Relaxed surfaces of AlTi3TbCa3O12 (Pc)

Miller indices refer to the conventional cell with roughly a = 9.3 Å, b = 5.5 Å, c = 9.3 Å, beta = 109.7°. A slab's termination, or an adsorbate's site, needn't be the most stable one. Unless it was free, the lattice is the bulk crystal's, which may come from another functional.

A (010) slab (4 Al, 12 Ca, 48 O, 4 Tb and 12 Ti atoms), relaxed in r2SCAN:
80
Lattice="9.2416 0 0 -3.1154 8.7075 0 0 0 25.8694" pbc="T T F"
O 5.181 0.852 7.925
O 2.226 2.885 7.894
O -1.016 5.262 7.919
O 5.214 7.386 7.995
Ca 0.066 3.364 8.602
O 4.875 3.614 8.562
Tb 3.19 7.729 8.743
O -1.409 7.935 8.67
O 1.511 5.335 8.808
Ti 3.024 4.105 8.867
Ca 6.117 5.511 8.875
Ti -0.222 6.491 8.92
Ca 3.06 0.997 9.002
Ti 5.962 2.074 8.971
Al 6.102 8.548 9.032
O 7.561 0.9 9.058
O 0.721 1.405 9.891
O 7.307 3.383 9.896
O 3.833 5.842 9.931
O 1.119 7.721 9.899
O 5.226 1.49 10.525
O 2.723 3.296 10.483
O -0.872 5.897 10.536
O 5.828 7.698 10.607
Ca 1.574 5.536 11.276
Ca 7.715 1.07 11.411
O 2.834 0.698 11.498
Ti 1.478 2.063 11.497
Ti 7.64 4.248 11.497
O 5.917 5.106 11.477
Ti 4.614 6.468 11.523
Al 1.452 8.676 11.5
O 0.246 3.592 11.597
O 3.224 7.949 11.567
Ca 4.566 3.22 11.931
Tb -1.608 7.564 11.997
O 0.435 1.031 12.704
O 7.056 2.916 12.685
O 3.448 5.493 12.712
O 0.856 7.296 12.657
O 5.056 1.031 13.166
O 2.436 2.916 13.185
O -1.173 5.493 13.157
O 5.477 7.296 13.213
Ca -0.054 3.22 13.939
Tb 3.012 7.564 13.873
O 4.867 3.592 14.273
Ti -0.007 6.468 14.346
O -1.396 7.949 14.302
O 7.455 0.698 14.371
Ti 6.098 2.063 14.373
Ti 3.02 4.248 14.372
O 1.296 5.106 14.392
Al 6.073 8.676 14.37
Ca 3.094 1.07 14.458
Ca 6.194 5.536 14.593
O 0.605 1.49 15.344
O 3.748 5.897 15.333
O 1.208 7.698 15.263
O 7.344 3.296 15.386
O -0.788 5.842 15.939
O 5.342 1.405 15.978
O 2.686 3.383 15.974
O 5.74 7.721 15.971
O 2.94 0.9 16.811
Al 1.481 8.548 16.837
Ca 7.68 0.997 16.867
Ti 1.341 2.074 16.898
Ti 4.399 6.491 16.95
Ti 7.644 4.105 17.003
Ca 1.496 5.511 16.994
O 6.131 5.335 17.061
Tb -1.43 7.729 17.126
O 3.212 7.935 17.2
Ca 4.687 3.364 17.267
O 0.254 3.614 17.308
O 0.56 0.852 17.944
O 0.593 7.386 17.875
O 6.846 2.885 17.976
O 3.605 5.262 17.951

A (010) slab (4 Al, 12 Ca, 48 O, 4 Tb and 12 Ti atoms), relaxed in r2SCAN:
80
Lattice="9.2416 0 0 -3.1154 8.7075 0 0 0 25.7797" pbc="T T F"
O 5.481 1.357 7.886
O 2.548 3.446 7.871
O -0.76 5.869 7.896
O 5.743 7.785 7.888
Ca 7.593 1.052 8.548
O 5.863 5.073 8.533
O 2.879 0.713 8.612
Ca 1.453 5.365 8.574
Ca 4.664 3.166 8.843
O 0.034 3.412 8.776
Al 4.68 0.185 8.905
Ti 1.704 2.253 8.866
Ti -1.532 4.568 8.853
Ti 4.796 6.648 8.856
O 3.176 7.741 8.88
Tb -1.531 7.705 9.087
O 0.418 0.95 9.853
O 6.946 2.89 9.924
O 3.404 5.406 9.946
O 0.82 7.293 9.871
O -1.247 5.459 10.418
O 5.021 0.922 10.526
O 2.351 2.856 10.457
O 5.472 7.212 10.473
Ca -0.07 3.12 11.241
Tb 3.019 7.592 11.21
O 4.792 3.557 11.419
O -1.352 7.95 11.4
Al 0.047 0.046 11.505
Ti 6.162 2.164 11.506
Ti 3.105 4.371 11.48
Ti 0.024 6.607 11.541
O 7.496 0.669 11.583
O 1.22 5.094 11.578
Ca 6.167 5.423 11.849
Ca 3.122 1.139 11.877
O 0.666 1.408 12.615
O 7.281 3.287 12.633
O 3.685 5.861 12.617
O 1.17 7.614 12.644
O 2.66 3.287 13.146
O 5.79 7.614 13.136
O 5.286 1.408 13.164
O -0.936 5.861 13.163
Ca 7.743 1.139 13.903
Ca 1.546 5.423 13.931
O 2.876 0.669 14.196
O 5.841 5.094 14.201
Ti 4.644 6.607 14.239
Al 4.667 0.046 14.275
Ti 1.541 2.164 14.274
Ti -1.516 4.371 14.299
O 0.172 3.557 14.361
O 3.269 7.95 14.38
Ca 4.551 3.12 14.539
Tb -1.602 7.592 14.57
O 0.4 0.922 15.254
O 6.972 2.856 15.323
O 0.851 7.212 15.307
O 3.374 5.459 15.362
O -1.217 5.406 15.834
O 5.039 0.95 15.927
O 2.325 2.89 15.855
O 5.441 7.293 15.908
Tb 3.09 7.705 16.693
Al 0.059 0.185 16.875
Ti 6.325 2.253 16.913
Ca 0.043 3.166 16.937
Ti 3.089 4.568 16.927
Ti 0.175 6.648 16.923
O -1.445 7.741 16.9
O 4.655 3.412 17.003
O 7.499 0.713 17.168
Ca 2.972 1.052 17.232
O 1.242 5.073 17.247
Ca 6.074 5.365 17.206
O 0.86 1.357 17.893
O 7.169 3.446 17.908
O 3.861 5.869 17.884
O 1.122 7.785 17.891

A (31-1) slab (8 Al, 24 Ca, 96 O, 8 Tb and 24 Ti atoms), relaxed in r2SCAN with the first 64 atoms held:
160
Lattice="10.7158 0 0 -0.2076 15.1984 0 0 0 25.8044" pbc="T T F"
O 7.166 14.304 11.052
O 7.267 6.667 11.152
Tb 4.743 2.645 11.429
Ca 4.605 14.175 11.428
Ti 7.356 0.997 11.525
O 2.437 2.921 11.549
Ca 4.718 6.551 11.455
Ca 4.632 10.269 11.507
O 1.369 14.299 11.477
Ti 1.973 1.033 11.55
Al 1.939 4.779 11.553
Al 7.276 4.808 11.572
O 1.5 6.671 11.611
Ti 7.219 8.513 11.593
Ti 1.826 8.561 11.626
O 2.3 10.499 11.56
Ti 1.811 12.352 11.605
Ti 7.168 12.354 11.606
Ca 9.746 14.477 11.64
Tb 9.8 3.065 11.722
Ca 9.85 6.866 11.675
Ca 9.749 10.605 11.742
O 7.329 2.926 11.972
O 7.221 10.505 11.993
O 5.743 0.764 12.64
O 0.392 1.375 12.638
O 8.856 5.01 12.621
O 3.378 5.178 12.738
O 5.699 8.289 12.741
O 0.309 8.902 12.714
O 8.774 12.625 12.652
O 3.312 12.771 12.754
O 8.504 0.633 13.05
O 0.818 4.537 13.098
O 6.188 5.165 13.119
O 8.422 8.217 13.115
O 0.707 12.119 13.121
O 6.058 12.733 13.122
O 3.035 0.789 13.159
O 2.963 8.359 13.214
O 4.628 2.94 13.732
O 4.522 10.501 13.832
Ca 2.067 2.81 14.108
Tb 1.997 6.479 14.109
Ca 1.972 10.385 14.135
O 9.547 2.934 14.157
Ti 4.61 4.831 14.205
Ti 9.943 4.867 14.23
O 10.408 6.755 14.23
Al 9.909 8.614 14.233
Ca 1.886 14.103 14.187
O 10.27 14.333 14.24
Ti 4.63 0.989 14.286
Ti 9.989 0.988 14.285
Ca 7.208 3.113 14.32
Al 4.531 8.642 14.253
O 9.47 10.505 14.291
Ti 4.473 12.347 14.273
Ti 9.797 12.395 14.306
Tb 7.054 6.899 14.402
Ca 7.105 10.7 14.355
Ca 7.003 14.439 14.422
O 4.583 6.76 14.652
O 4.475 14.339 14.673
O 6.238 12.321 7.905
O 0.867 12.543 7.938
O 2.996 0.733 7.976
O 8.365 0.745 7.998
O 6.272 4.578 7.954
O 0.954 4.842 7.958
O 2.894 8.434 7.952
O 8.216 8.411 7.976
O 9.989 2.799 8.545
O 9.863 10.474 8.464
Ca 7.517 2.772 8.681
Ca 7.313 10.418 8.72
Ca 2.002 2.863 8.771
Ca 7.357 6.462 8.826
O 4.288 10.534 8.783
Tb 7.226 14.201 8.816
O 4.966 6.703 8.882
Ti 4.341 8.482 8.936
Ca 1.897 10.512 8.87
Ti 4.74 12.347 8.909
Ti 10.109 12.293 8.917
O 4.91 14.373 8.887
Al 4.456 0.915 8.973
Al 9.844 1.011 9.002
O 4.351 2.819 8.96
Ti 10.236 4.625 8.963
Ti 4.83 4.677 8.991
Ca 1.781 6.706 9.025
Ti 9.689 8.573 8.952
Tb 1.67 14.406 9
O 9.957 6.65 9.088
O 9.9 14.301 9.108
O 0.866 1.138 9.874
O 0.838 8.749 9.946
O 8.247 12.207 9.892
O 2.923 12.708 9.898
O 6.163 1.317 9.996
O 8.427 4.475 10.033
O 3.069 5.046 9.997
O 6.127 8.956 10.066
O 0.436 4.398 10.542
O 0.288 11.994 10.468
O 5.548 12.172 10.548
O 3.593 0.728 10.565
O 8.971 1.276 10.57
O 5.697 4.54 10.622
O 3.506 8.327 10.554
O 8.871 8.846 10.56
O 6.286 1.235 15.285
O 0.828 1.406 15.347
O 2.929 4.627 15.266
O 8.301 5.158 15.283
O 6.078 8.831 15.27
O 0.625 9.003 15.334
O 2.936 12.133 15.326
O 8.245 12.676 15.278
O 3.572 1.328 15.843
O 5.678 4.46 15.779
O 8.727 8.357 15.832
O 8.948 0.814 15.863
O 0.243 4.666 15.913
O 3.414 8.935 15.859
O 5.655 12.111 15.931
O 0.254 12.254 15.962
O 1.826 6.783 16.67
O 1.792 14.318 16.71
Ca 10.04 6.72 16.808
Ti 1.568 8.762 16.842
Al 1.956 12.439 16.833
Al 7.377 12.466 16.85
Ti 1.713 1.033 16.888
Ti 7.064 1.035 16.938
Ti 2.103 4.779 16.903
Ti 7.479 4.886 16.927
O 6.805 6.718 16.907
Ti 6.935 8.73 16.88
O 7.476 10.52 16.881
Tb 9.782 10.52 16.883
Ca 9.96 2.833 16.958
O 7.572 2.915 17.038
Ca 4.428 6.936 16.973
Ca 9.851 14.186 16.956
O 6.908 14.274 16.985
Ca 4.5 2.986 17.142
Tb 4.253 10.686 17.056
Ca 4.422 14.318 17.052
O 1.985 2.948 17.334
O 1.848 10.59 17.26
O 8.865 12.372 17.837
O 0.275 0.923 17.895
O 5.609 1.132 17.921
O 3.564 5.038 17.874
O 8.899 5.053 17.909
O 0.081 8.667 17.863
O 5.462 8.918 17.899
O 3.422 12.517 17.894

A (10-1) slab (4 Al, 12 Ca, 48 O, 4 Tb and 12 Ti atoms), relaxed in r2SCAN with the first 32 atoms held:
80
Lattice="5.4241 0 0 0 10.6467 0 0 0 30.557" pbc="T T F"
O 2.463 3.721 13.034
O 5.245 4.157 13.025
O 2.487 9.123 13.102
O 5.212 9.555 13.138
Ti 4.043 2.631 13.375
Ti 1.357 5.379 13.408
Ti 4.034 8.064 13.398
Al 1.376 10.645 13.389
O 2.944 1.064 13.72
O 0.217 1.504 13.691
O 2.936 6.424 13.704
O 0.214 6.855 13.702
O 1.237 10.246 15.248
Tb 4.365 0.054 15.258
Ca 1.57 2.614 15.271
O 3.958 3.086 15.262
O 1.252 4.916 15.286
Ca 4.306 5.403 15.309
Ca 1.579 7.964 15.296
O 3.968 8.441 15.323
O 2.961 1.062 16.813
O 0.179 1.498 16.804
O 2.937 6.464 16.881
O 0.212 6.896 16.917
Ti 4.067 2.72 17.188
Ti 1.39 5.405 17.177
Al 4.048 7.986 17.168
Ti 1.381 10.619 17.154
O 2.488 3.765 17.483
O 5.21 4.196 17.481
O 2.48 9.052 17.499
O 5.207 9.492 17.47
O 3.922 3.008 7.716
O 1.144 4.871 7.651
Ca 1.629 2.692 7.936
Tb 4.349 5.056 7.974
O 2.99 6.471 9.113
O 0.109 6.819 9.179
O 2.83 1.09 9.294
O 0.234 1.511 9.349
Ti 1.409 5.475 9.439
Al 4.053 2.498 9.506
Ti 1.368 0.079 9.806
O 2.483 3.781 9.839
O 5.174 4.154 9.845
Ti 4.064 8.014 9.77
O 5.298 9.429 9.93
O 2.569 9.129 9.954
O 4.182 2.271 11.408
Tb 1.044 2.855 11.429
O 1.47 5.723 11.413
Ca 3.894 0.012 11.526
Ca 3.812 5.156 11.494
O 4.164 7.498 11.482
O 1.448 0.503 11.567
Ca 1.159 8.016 11.551
O 1.445 0.374 19.023
O 4.155 2.184 19.039
O 1.454 5.822 19.019
O 4.186 7.631 19.047
Ca 1.198 2.655 19.149
Ca 3.909 5.378 19.131
Tb 1.027 8.144 19.139
Ca 3.806 10.427 19.152
O 2.585 3.887 20.619
O 5.344 4.121 20.617
Al 1.346 5.313 20.743
O 2.459 9.101 20.715
O 5.239 9.458 20.723
Ti 4.053 2.717 20.784
Ti 1.342 0.121 21.2
O 0.247 6.751 21.197
Ti 4.033 7.754 21.156
O 2.931 1.196 21.293
O 0.076 1.52 21.34
O 2.769 6.4 21.285
Ca 1.519 8.029 22.621
Ca 4.242 10.504 22.618
O 3.92 8.317 22.884
O 1.222 10.235 22.92

A (101) slab (4 Al, 12 Ca, 48 O, 4 Tb and 12 Ti atoms), relaxed in r2SCAN with the first 32 atoms held:
80
Lattice="5.4241 0 0 0 15.1167 0 0 0 25.6694" pbc="T T F"
O 3.968 9.49 11.035
O 3.958 1.87 11.067
Ti 4.067 3.796 11.435
Ca 1.118 5.696 11.411
Ti 4.034 7.564 11.411
Tb 1.059 13.204 11.437
Ca 1.57 1.879 11.539
Ca 1.579 9.463 11.513
Al 4.048 11.334 11.492
Ti 4.043 15.1 11.521
O 4.172 5.673 11.898
O 4.187 13.194 11.892
O 0.217 0.298 12.648
O 0.214 7.868 12.62
O 0.212 11.083 12.582
O 0.179 3.411 12.656
O 2.937 11.047 13.013
O 2.944 0.327 13.088
O 2.961 3.42 13.092
O 2.936 7.869 13.051
O 1.466 5.647 13.729
O 1.456 13.267 13.697
Tb 4.365 1.864 14.099
Ti 1.357 7.573 14.096
Ca 4.306 9.473 14.073
Ti 1.39 11.342 14.073
Ti 1.381 3.76 14.183
Ca 3.854 5.657 14.2
Ca 3.845 13.24 14.175
Al 1.376 15.112 14.153
O 1.237 1.854 14.554
O 1.252 9.45 14.56
O 3.123 0.066 7.92
O 3.088 3.735 7.883
O 3.127 11.176 7.941
O 3.104 7.743 7.953
O 1.185 13.207 8.317
O 1.215 5.723 8.423
Ca 4.168 5.775 8.487
Ca 4.202 13.192 8.635
O 1.156 1.871 8.794
Ca 4.251 1.919 8.803
Ti 1.601 3.891 8.802
O 1.114 9.439 8.819
Tb 4.252 9.393 8.826
Ti 1.589 11.384 8.85
Ti 1.607 15.081 8.796
Al 1.587 7.523 8.884
O 5.216 7.397 9.848
O 5.103 4.013 9.882
O 5.221 11.595 9.951
O 5.195 14.813 9.96
O 2.454 11.643 10.447
O 2.36 3.994 10.461
O 2.416 7.346 10.468
O 2.378 14.821 10.455
O 5.147 4.041 15.146
O 5.166 14.888 15.125
O 5.096 7.292 15.199
O 5.107 11.575 15.17
O 2.514 4.008 15.734
O 2.394 7.273 15.735
O 2.423 11.535 15.692
O 2.476 14.895 15.686
O 3.972 1.951 16.566
Al 4.314 3.817 16.722
Ti 4.294 15.081 16.718
Ti 4.286 7.479 16.81
Ca 1.524 9.447 16.811
O 3.879 9.384 16.821
Ti 4.314 11.397 16.794
Ca 1.49 1.897 16.855
Ca 1.492 13.249 16.974
Tb 1.503 5.575 17.076
O 3.876 13.211 17.228
O 3.774 5.611 17.292
O 0.327 0.08 17.713
O 0.396 3.788 17.684
O 0.391 7.492 17.737
O 0.374 11.248 17.726

A (11-3) slab (8 Al, 24 Ca, 96 O, 8 Tb and 24 Ti atoms), relaxed in r2SCAN with the first 64 atoms held:
160
Lattice="10.7213 0 0 0.1964 15.1986 0 0 0 25.8243" pbc="T T F"
O 3.355 2.912 11.183
O 3.586 10.481 11.156
Tb 6.02 10.321 11.398
Ti 3.316 1.027 11.536
Ca 5.903 2.783 11.45
Ca 6.019 6.521 11.5
Ca 6.152 14.108 11.499
Ti 8.778 0.991 11.604
O 9.275 2.876 11.593
Al 3.439 4.808 11.596
Ti 8.747 4.834 11.571
O 8.384 6.688 11.601
Ti 3.49 8.555 11.579
Ti 8.81 8.674 11.569
O 9.274 10.515 11.59
Ti 3.486 12.434 11.572
Al 8.878 12.379 11.576
O 8.503 14.266 11.605
Tb 0.862 3.143 11.691
Ca 0.91 6.812 11.711
Ca 0.881 10.719 11.685
Ca 0.982 14.436 11.72
O 3.556 14.293 12.036
O 3.469 6.674 12.069
O 1.89 8.834 12.646
O 1.738 1.265 12.678
O 4.96 4.516 12.708
O 10.402 5.053 12.673
O 5.133 12.041 12.687
O 10.4 12.729 12.732
O 7.264 1.39 12.755
O 7.298 9.006 12.777
O 2.256 4.445 13.047
O 2.339 12.051 13.084
O 9.869 0.664 13.18
O 4.514 1.31 13.152
O 7.706 4.598 13.187
O 9.964 8.295 13.153
O 4.635 8.892 13.159
O 7.835 12.212 13.164
O 6.33 14.317 13.835
O 6.099 6.748 13.862
Ca 8.647 6.619 14.129
Tb 8.764 14.157 14.076
Ca 8.7 2.746 14.178
Ti 6.06 4.863 14.214
Ti 0.77 8.67 14.25
Ca 8.763 10.357 14.179
Ti 0.832 12.51 14.248
Al 0.704 1.017 14.255
Ti 6.033 1.072 14.251
O 0.329 2.904 14.284
Ti 0.801 4.827 14.282
O 1.298 6.712 14.272
Al 6.183 8.644 14.275
O 0.407 10.524 14.28
Ti 6.234 12.391 14.257
O 1.297 14.351 14.269
Ca 3.53 3.073 14.399
Tb 3.606 6.979 14.37
Ca 3.654 10.648 14.39
Ca 3.625 14.555 14.363
O 6.104 2.931 14.714
O 6.213 10.51 14.748
O 4.389 0.8 7.895
O 7.792 4.639 7.936
O 4.476 8.379 7.942
O 9.793 8.62 7.926
O 9.784 1.001 8.006
O 2.495 4.661 7.966
O 2.502 12.198 7.951
O 7.913 12.272 7.95
O 0.968 6.682 8.481
O 0.904 14.277 8.583
Ca 3.398 14.211 8.677
Ca 3.359 2.758 8.82
Tb 3.433 6.668 8.781
Ca 3.474 10.295 8.786
Ti 5.822 0.936 8.917
O 5.735 2.913 8.856
Ca 8.967 2.89 8.945
Ti 6.352 4.748 8.912
O 6.387 6.719 8.854
Ca 8.725 6.746 8.868
Ti 0.516 8.513 8.913
O 5.87 10.463 8.949
Ti 6.475 12.303 8.948
Ti 1.038 12.446 8.937
O 6.633 14.322 8.863
Al 0.531 0.921 9.039
Ti 0.997 4.811 8.968
Al 5.943 8.513 8.973
Ca 9.009 10.566 9.006
Tb 9 14.48 8.998
O 0.785 10.426 9.084
O 0.768 2.836 9.188
O 2.231 0.745 9.935
O 7.682 1.208 9.937
O 9.886 4.972 9.888
O 9.924 12.579 9.935
O 4.514 5.168 10.05
O 2.413 8.278 9.972
O 7.652 8.86 9.985
O 4.667 12.763 10.014
O 10.272 0.607 10.503
O 4.969 0.784 10.534
O 7.186 4.494 10.537
O 10.333 8.207 10.463
O 1.849 5.026 10.572
O 5.102 8.377 10.563
O 7.304 12.072 10.574
O 1.905 12.629 10.552
O 7.715 0.745 15.232
O 4.448 5.069 15.221
O 2.251 1.321 15.294
O 9.965 5.23 15.34
O 7.746 8.389 15.269
O 2.439 8.889 15.26
O 4.603 12.668 15.277
O 9.989 12.782 15.304
O 4.924 0.654 15.79
O 5.035 8.289 15.76
O 10.378 0.879 15.918
O 1.873 4.534 15.9
O 7.24 5.089 15.901
O 10.449 8.477 15.914
O 1.985 12.175 15.907
O 7.329 12.645 15.901
O 8.89 2.964 16.72
O 8.755 10.594 16.722
Tb 0.551 2.842 16.76
Al 3.636 4.892 16.832
O 3.131 6.707 16.842
Al 9.079 12.501 16.838
Ti 8.529 0.945 16.869
Ti 3.14 1.164 16.883
O 3.72 2.945 16.878
Ti 9.015 4.947 16.876
Ti 8.595 8.615 16.851
Ti 3.237 8.667 16.911
Ca 0.609 10.56 16.923
Ti 3.729 12.526 16.896
Ca 0.795 6.707 17.033
O 3.93 10.483 16.962
Tb 6.253 10.669 16.976
Ca 0.796 14.178 17.011
Ca 6.085 3.187 17.08
Ca 6.147 6.739 17.133
O 3.277 14.324 17.082
O 8.805 14.319 17.233
Ca 6.346 14.408 17.157
O 8.813 6.786 17.38
O 7.064 1.244 17.837
O 1.692 1.32 17.907
O 10.515 4.695 17.858
O 5.023 5.008 17.898
O 1.802 8.795 17.895
O 7.095 8.835 17.865
O 10.493 12.357 17.867
O 5.261 12.506 17.893

A (111) slab (6 Al, 18 Ca, 72 O, 6 Tb and 18 Ti atoms), relaxed in r2SCAN with the first 53 atoms held:
120
Lattice="10.7158 0 0 0.0588 10.7212 0 0 0 27.0285" pbc="T T F"
Tb 2.056 4.741 11.466
Ca 7.436 10.023 11.489
Ca 10.096 2.06 11.597
Ca 4.777 7.394 11.572
O 6.86 2.009 11.72
O 1.942 2.434 11.731
O 4.642 4.194 11.74
O 10.466 4.617 11.74
O 1.558 7.237 11.69
O 7.326 7.695 11.692
O 10.025 9.534 11.719
O 5.104 9.967 11.719
Ca 1.837 9.784 11.822
Ca 4.521 1.844 11.897
Tb 7.113 4.442 11.883
Ca 9.909 7.17 11.884
O 3.072 0.416 13.233
O 8.481 5.712 13.217
O 8.847 3.048 13.336
O 5.758 6.085 13.293
O 3.512 8.386 13.318
O 8.318 0.306 13.387
O 0.311 0.825 13.368
O 3.022 5.612 13.357
Ti 7.277 7.231 13.532
Ti 1.924 1.936 13.616
Al 4.59 4.569 13.627
Al 9.968 4.59 13.599
Ti 1.885 7.197 13.579
Ti 4.615 9.899 13.571
Ti 9.972 9.897 13.573
Ti 7.256 1.911 13.651
O 6.17 3.518 13.815
O 0.863 8.848 13.83
O 0.368 6.104 13.906
O 8.863 8.376 13.933
O 5.675 0.819 13.979
O 3.501 3.019 13.964
O 0.692 3.399 13.981
O 6.116 8.744 13.976
Tb 10.026 2.012 15.265
Ca 4.69 7.294 15.289
Ca 2.031 4.665 15.371
Ca 7.409 10.052 15.396
O 1.897 1.465 15.539
O 7.721 1.888 15.539
O 9.529 4.507 15.489
O 4.58 4.966 15.491
O 7.28 6.805 15.518
O 2.359 7.238 15.518
O 4.173 10.001 15.519
O 9.971 10.426 15.531
Ca 9.808 7.055 15.622
Ca 10.123 2.019 7.829
O 7.852 2.25 7.848
O 10.288 10.441 7.824
O 2.019 1.596 7.93
O 9.671 4.803 7.949
O 7.558 7.067 7.921
Ca 6.861 9.355 7.916
O 4.434 10.107 7.897
Ca 4.43 1.694 8.169
Ca 2.009 10.053 8.208
Ca 7.432 4.687 8.255
Tb 9.776 7.052 8.264
O 5.725 3.325 9.107
O 0.68 8.373 9.134
O 6.227 0.459 9.4
O 8.582 8.829 9.46
Ti 7.38 1.922 9.558
O 0.31 2.981 9.634
O 3.119 3.523 9.611
O 0.832 5.835 9.583
Ti 10.037 10.039 9.575
Ti 1.952 1.936 9.748
O 5.88 8.448 9.651
Ti 10.073 4.597 9.816
Ti 4.62 9.856 9.768
Ti 4.615 4.619 9.948
Al 1.942 7.288 9.936
Al 7.31 7.274 9.86
O 3.531 0.816 10.046
O 8.884 0.828 10.002
O 3.094 8.766 10.009
O 0.875 0.342 10.105
O 6.197 5.754 10.09
O 3.411 6.116 10.075
O 8.875 6.236 10.064
O 8.386 3.592 10.157
Tb 4.422 1.66 15.832
Ca 7.154 4.514 15.781
Ca 1.901 9.855 15.801
O 0.413 3.02 17.092
O 5.789 3.058 17.096
O 3.093 3.278 17.093
O 0.694 5.743 17.083
O 0.443 8.47 17.134
O 6.073 0.479 17.207
O 5.76 8.49 17.187
O 8.459 8.773 17.227
Al 1.816 1.868 17.284
Al 7.307 1.893 17.302
Ti 9.842 4.405 17.29
Ti 4.509 4.535 17.268
Ti 1.864 7.135 17.292
Ti 10.026 10.073 17.343
O 3.259 0.756 17.609
O 8.428 3.295 17.631
O 8.838 5.988 17.623
Ti 7.352 7.072 17.584
O 0.636 0.456 17.655
O 5.954 5.709 17.728
Ti 4.36 9.93 17.683
O 3.046 8.609 17.806
O 3.303 5.944 17.916
O 8.556 0.575 17.971
Tb 7.096 9.776 18.739
Ca 4.774 7.36 19.004
O 7.081 7.641 19.297
O 4.98 9.746 19.364
